Relaxed structures: Fm-3m BaS(100) on I4/mmm Ca4P2O(001)

1 cell of BaS(100) on 1 of Ca4P2O(001), with [01-1] along [010]; the film is strained by −0.8% and −0.8% in the plane and +0.5% along its normal. The learned potential PET-MAD placed the film on the substrate, for up to three pairs of terminations. DFT then relaxed up to 6 Å on each side of the interface, with the rest of the substrate held and the rest of the film rigid, and the same atoms of each slab alone.

The interface (6 Ba, 12 Ca, 3 O, 6 P and 6 S atoms), relaxed in r2SCAN+rVV10:
33
Lattice="4.4829 0 0 0 4.4829 0 0 0 53.76" pbc="T T F"
Ca 0.003 0.005 7.452
P 2.236 2.239 7.901
O 4.482 4.481 9.921
Ca 4.48 2.241 9.965
Ca 2.239 4.482 9.963
P 2.241 2.241 12.022
Ca 0 0 12.581
Ca 2.241 2.241 14.885
P 0 0 15.444
Ca 2.241 0 17.485
Ca 0 2.241 17.485
O 2.241 2.241 17.485
P 0 0 19.526
Ca 2.241 2.241 20.085
Ca 0 0 22.389
P 2.241 2.241 22.948
O 0 0 25.005
Ca 0 2.241 24.988
Ca 2.242 4.482 24.985
P 2.242 2.242 27.042
Ca 0.003 4.482 27.542
Ba 2.245 2.24 30.297
S 0.003 4.482 30.335
S 2.245 2.24 33.535
Ba 0.004 4.481 33.531
Ba 2.245 2.237 36.733
S 0.004 4.479 36.733
S 2.245 2.237 39.944
Ba 0.004 4.479 39.944
S 0.005 0.002 43.168
Ba 2.249 2.242 43.159
S 2.248 2.24 46.301
Ba 0.007 4.479 46.311

The strained slab of Fm-3m BaS(100) alone (6 Ba and 6 S atoms), relaxed in r2SCAN+rVV10:
12
Lattice="4.4829 0 0 0 4.4829 0 0 0 30.24" pbc="T T F"
Ba 2.248 2.237 7.146
S 0.007 4.48 7.156
S 2.248 2.238 10.293
Ba 0.007 4.477 10.297
Ba 2.246 2.234 13.516
S 0.004 4.476 13.516
S 2.246 2.234 16.727
Ba 0.004 4.476 16.727
Ba 2.25 2.239 19.942
S 0.006 4.482 19.95
S 2.249 2.237 23.084
Ba 0.008 4.476 23.094
